Relaxed surfaces of Cs3Al2H3F6 (R-3c)

Miller indices refer to the conventional cell with roughly a = 10.9 Å, c = 15.0 Å. A slab's termination, or an adsorbate's site, needn't be the most stable one. Unless it was free, the lattice is the bulk crystal's, which may come from another functional.

A (01-12) slab (8 Al, 12 Cs, 24 F and 12 H atoms), relaxed in r2SCAN+rVV10:
56
Lattice="7.7481 0 0 0 10.7107 0 0 0 26.9379" pbc="T T F"
F 1.987 6.297 8.23
F 5.861 9.769 8.23
Cs 6.91 7.066 8.739
Cs 3.036 9 8.739
F 7.003 1.414 9.029
F 3.129 3.942 9.029
Al 2.539 5.444 9.649
Al 6.413 10.622 9.649
F 4.113 6.262 9.757
F 0.239 9.804 9.757
H 4.77 0.567 9.979
H 0.896 4.788 9.979
Cs 1.781 1.75 10.631
Cs 5.655 3.606 10.631
H 1.787 6.736 10.706
H 5.661 9.33 10.706
H 6.568 0.573 11.354
H 2.694 4.783 11.354
F 7.197 6.174 11.526
F 3.323 9.892 11.526
Al 1.023 5.402 11.665
Al 4.897 10.665 11.665
F 4.368 1.51 12.285
F 0.494 3.846 12.285
Cs 4.336 7.186 12.63
Cs 0.462 8.88 12.63
F 1.555 6.122 13.172
F 5.429 9.944 13.172
F 1.629 0.767 13.766
F 5.503 4.589 13.766
Cs 6.597 1.831 14.308
Cs 2.723 3.524 14.308
F 6.564 6.865 14.653
F 2.69 9.201 14.653
Al 2.161 0.046 15.273
Al 6.035 5.309 15.273
F 3.735 0.818 15.412
F 7.609 4.537 15.412
H 4.365 5.928 15.584
H 0.49 10.138 15.584
H 1.397 1.381 16.232
H 5.271 3.974 16.232
Cs 1.403 7.105 16.306
Cs 5.277 8.961 16.306
H 6.163 5.923 16.959
H 2.289 10.143 16.959
F 6.819 0.907 17.181
F 2.945 4.449 17.181
Al 0.645 0.089 17.289
Al 4.519 5.267 17.289
F 3.929 6.769 17.909
F 0.055 9.297 17.909
Cs 4.023 1.711 18.199
Cs 0.149 3.644 18.199
F 1.197 0.942 18.708
F 5.071 4.414 18.708

A (10-14) slab (16 Al, 24 Cs, 48 F and 24 H atoms), relaxed in r2SCAN+rVV10 with the first 48 atoms held:
112
Lattice="10.7107 0 0 0 13.2194 0 0 0 31.0534" pbc="T T F"
Al 5.355 1.197 12.714
Al 5.355 7.807 12.714
Cs 7.212 4.649 12.753
Cs 3.499 11.259 12.753
F 9.911 3.218 13.036
F 0.8 9.828 13.036
H 4.705 2.695 13.491
H 6.006 9.305 13.491
Cs 1.642 1.641 13.889
H 6.657 1.641 13.889
H 4.054 8.25 13.889
Cs 9.068 8.25 13.889
H 4.705 0.586 14.287
H 6.006 7.196 14.287
F 9.911 0.063 14.741
F 0.8 6.673 14.741
Cs 3.499 5.242 15.024
Cs 7.212 11.852 15.024
Al 5.355 2.084 15.064
Al 5.355 8.694 15.064
F 9.172 5.476 15.193
F 1.539 12.085 15.193
F 6.094 3.643 15.371
F 4.617 10.253 15.371
F 0.739 4.179 15.682
F 9.972 10.789 15.682
F 3.817 2.347 15.86
F 6.894 8.957 15.86
Cs 8.854 2.581 16.029
Al 0 5.739 15.99
Cs 1.857 9.19 16.029
Al 0 12.348 15.99
F 6.155 1.15 16.312
F 4.555 7.76 16.312
H 0.651 0.627 16.767
H 10.06 7.236 16.767
H 1.301 6.182 17.164
Cs 6.998 6.182 17.164
Cs 3.713 12.792 17.164
H 9.409 12.792 17.164
H 10.06 5.128 17.562
H 0.651 11.737 17.562
F 4.555 4.604 18.017
F 6.155 11.214 18.017
Al 0 0.016 18.339
Cs 1.857 3.174 18.3
Al 0 6.626 18.339
Cs 8.854 9.783 18.3
F 10.119 4.064 8.151
F 0.592 10.674 8.151
F 1.688 2.777 8.801
F 9.023 9.387 8.801
F 10.098 1.595 9.216
Cs 9.052 6.459 9.186
F 0.613 8.205 9.216
Cs 1.659 13.068 9.186
Al 0.103 3.167 9.432
Al 10.607 9.777 9.432
H 0.755 4.693 10.24
H 9.955 11.303 10.24
Cs 3.642 3.741 10.626
H 9.482 3.665 10.595
H 1.229 10.275 10.595
Cs 7.069 10.351 10.626
H 0.711 2.614 11.109
H 10 9.223 11.109
F 6.12 2.145 11.461
F 4.591 8.754 11.461
Cs 8.926 0.758 11.723
Cs 1.785 7.368 11.723
Al 0.032 4.127 11.771
Al 10.679 10.736 11.771
F 3.834 0.916 11.878
F 6.877 7.526 11.878
F 9.966 5.688 12.041
F 0.745 12.297 12.041
F 4.622 6.249 12.342
F 6.089 12.858 12.342
F 1.545 4.441 12.631
F 9.165 11.051 12.631
F 6.901 3.382 18.422
F 3.81 9.991 18.422
F 9.977 1.574 18.711
F 0.734 8.184 18.711
F 4.61 2.135 19.012
F 6.101 8.745 19.012
F 1.522 0.297 19.176
F 9.189 6.906 19.176
Cs 7.141 0.455 19.33
Al 5.387 3.696 19.283
Cs 3.57 7.064 19.33
Al 5.324 10.306 19.283
F 0.764 5.678 19.592
F 9.947 12.288 19.592
H 6.066 5.209 19.944
H 4.645 11.819 19.944
Cs 8.997 4.082 20.427
Cs 1.714 10.692 20.427
H 4.127 4.158 20.458
H 6.584 10.768 20.458
H 6.111 3.13 20.813
H 4.6 9.74 20.813
Al 5.459 4.655 21.621
Al 5.252 11.265 21.621
F 4.742 6.228 21.837
F 5.968 12.837 21.837
Cs 3.697 1.364 21.867
Cs 7.014 7.974 21.867
F 7.044 5.046 22.252
F 3.667 11.656 22.252
F 4.764 3.758 22.902
F 5.947 10.368 22.902

A (10-14) slab (16 Al, 24 Cs, 48 F and 24 H atoms), relaxed in r2SCAN+rVV10:
112
Lattice="10.7107 0 0 0 13.2194 0 0 0 29.4825" pbc="T T F"
H 0.189 10.149 8.205
Cs 3.688 3.668 8.3
H 9.254 3.67 8.413
H 0.811 2.857 8.453
F 4.384 8.615 9.044
Cs 8.906 0.834 9.148
F 6.171 2.226 9.061
Al 10.618 3.964 9.351
F 3.916 0.969 9.495
F 10.13 5.656 9.51
Cs 1.746 7.305 9.479
F 6.774 7.4 9.47
Al 0.082 10.866 9.621
F 0.831 12.383 9.62
F 4.511 6.158 9.953
F 6.207 12.956 9.954
F 1.517 4.444 10.08
F 9.189 11.054 10.123
Cs 3.722 11.251 10.203
Al 5.433 1.258 10.319
Al 5.271 7.737 10.251
Cs 7.327 4.672 10.382
F 0.887 9.853 10.734
F 10.007 3.111 10.766
H 5.935 9.22 11.022
H 4.741 2.732 11.107
Cs 8.94 8.176 11.317
Cs 1.722 1.624 11.436
H 6.717 1.703 11.49
H 3.981 8.178 11.481
H 4.778 0.604 11.866
H 5.929 7.12 11.854
F 9.943 0.041 12.257
F 0.769 6.743 12.353
Cs 7.222 11.831 12.542
Cs 3.488 5.23 12.643
Al 5.321 8.647 12.602
Al 5.401 2.106 12.677
F 1.559 12.065 12.717
F 9.161 5.523 12.793
F 4.609 10.228 12.896
F 6.123 3.663 13.004
F 9.994 10.774 13.178
F 0.734 4.243 13.289
F 6.884 8.919 13.365
F 3.852 2.335 13.458
Al 0.021 12.33 13.517
Cs 8.905 2.577 13.597
Al 10.694 5.793 13.601
Cs 1.884 9.201 13.697
F 6.205 1.143 13.898
F 4.549 7.763 13.908
H 0.67 0.596 14.31
H 10.039 7.275 14.391
Cs 3.735 12.777 14.712
H 9.426 12.75 14.693
H 1.285 6.224 14.789
Cs 6.976 6.197 14.77
H 0.671 11.699 15.091
H 10.041 5.158 15.172
F 4.506 4.611 15.584
F 6.162 11.21 15.575
Cs 8.827 9.773 15.786
Cs 1.806 3.177 15.886
Al 0.017 13.181 15.881
F 6.859 3.419 16.025
Al 10.69 6.644 15.966
F 3.827 10.055 16.118
F 9.977 1.511 16.193
F 0.717 8.2 16.305
F 4.587 2.091 16.479
F 6.102 8.746 16.587
F 1.55 0.231 16.69
Cs 7.223 0.524 16.839
Al 5.31 3.648 16.806
F 9.151 6.909 16.766
Cs 3.489 7.143 16.941
Al 5.39 10.327 16.881
F 9.942 12.231 17.129
F 0.768 5.714 17.225
H 5.933 5.151 17.616
H 4.782 11.854 17.629
H 3.994 4.052 17.993
Cs 8.989 4.131 18.047
H 6.73 10.796 18.002
Cs 1.771 10.798 18.165
H 5.97 3.023 18.376
H 4.775 9.754 18.46
F 0.704 2.643 18.717
F 9.824 9.121 18.749
Cs 3.383 1.083 19.1
Al 5.277 4.497 19.163
Al 5.44 11.236 19.231
Cs 6.989 7.722 19.28
F 9.193 1.31 19.402
F 1.521 7.92 19.36
F 4.504 6.018 19.528
F 6.2 12.816 19.53
F 9.88 6.591 19.862
Al 10.629 8.107 19.862
F 0.581 0.098 19.972
F 6.795 4.786 19.988
F 3.937 11.574 20.013
Cs 8.965 11.669 20.003
Al 0.093 1.79 20.131
Cs 1.804 4.92 20.334
F 4.54 3.529 20.421
F 6.326 10.358 20.438
H 9.9 2.897 21.03
H 1.457 2.084 21.07
Cs 7.022 2.086 21.182
H 10.522 8.825 21.278

A (01-12) slab (12 Al, 18 Cs, 36 F and 18 H atoms), relaxed in r2SCAN+rVV10 with the first 36 atoms held:
84
Lattice="7.7481 0 0 0 10.7107 0 0 0 32.5266" pbc="T T F"
Cs 4.331 7.212 12.612
Cs 0.457 8.854 12.612
F 1.581 6.094 13.159
F 5.455 9.972 13.159
F 1.604 0.739 13.779
F 5.478 4.617 13.779
Cs 6.601 1.857 14.326
Cs 2.727 3.499 14.326
F 6.583 6.894 14.613
F 2.709 9.172 14.613
Al 2.176 0 15.261
Al 6.05 5.355 15.261
F 3.731 0.8 15.384
F 7.605 4.555 15.384
H 4.394 6.006 15.584
H 0.52 10.06 15.584
H 1.42 1.301 16.263
H 5.294 4.054 16.263
Cs 1.42 6.998 16.263
Cs 5.294 9.068 16.263
H 6.193 6.006 16.942
H 2.319 10.06 16.942
F 6.857 0.8 17.142
F 2.983 4.555 17.142
Al 0.663 0 17.266
Al 4.537 5.355 17.266
F 4.004 6.894 17.913
F 0.13 9.172 17.913
Cs 3.986 1.857 18.201
Cs 0.112 3.499 18.201
F 1.236 0.739 18.748
F 5.11 4.617 18.748
F 1.259 6.094 19.367
F 5.133 9.972 19.367
Cs 6.256 7.212 19.915
Cs 2.382 8.854 19.915
F 1.999 6.293 8.22
F 5.873 9.773 8.22
Cs 6.926 7.07 8.736
Cs 3.052 8.996 8.736
F 7.018 1.418 9.007
F 3.144 3.937 9.007
Al 2.553 5.436 9.634
Al 6.427 10.63 9.634
F 4.126 6.257 9.744
F 0.252 9.809 9.744
H 4.785 0.581 9.965
H 0.911 4.775 9.965
Cs 1.793 1.747 10.612
Cs 5.668 3.609 10.612
H 1.799 6.724 10.695
H 5.673 9.342 10.695
H 6.586 0.587 11.335
H 2.712 4.768 11.335
F 7.214 6.153 11.518
F 3.34 9.913 11.518
Al 1.041 5.382 11.652
Al 4.915 10.684 11.652
F 4.385 1.528 12.276
F 0.511 3.827 12.276
F 6.203 1.528 20.251
F 2.329 3.827 20.251
Al 1.798 5.382 20.875
Al 5.672 10.684 20.875
F 3.373 6.153 21.008
F 7.247 9.913 21.008
H 4.001 0.587 21.191
H 0.127 4.768 21.191
H 1.04 6.724 21.832
H 4.914 9.342 21.832
Cs 1.046 1.747 21.915
Cs 4.92 3.609 21.915
H 5.802 0.581 22.561
H 1.928 4.775 22.561
F 6.461 6.257 22.782
F 2.587 9.809 22.782
Al 0.286 5.436 22.893
Al 4.16 10.63 22.893
F 3.569 1.418 23.52
F 7.443 3.937 23.52
Cs 3.661 7.07 23.791
Cs 7.536 8.996 23.791
F 0.84 6.293 24.307
F 4.714 9.773 24.307
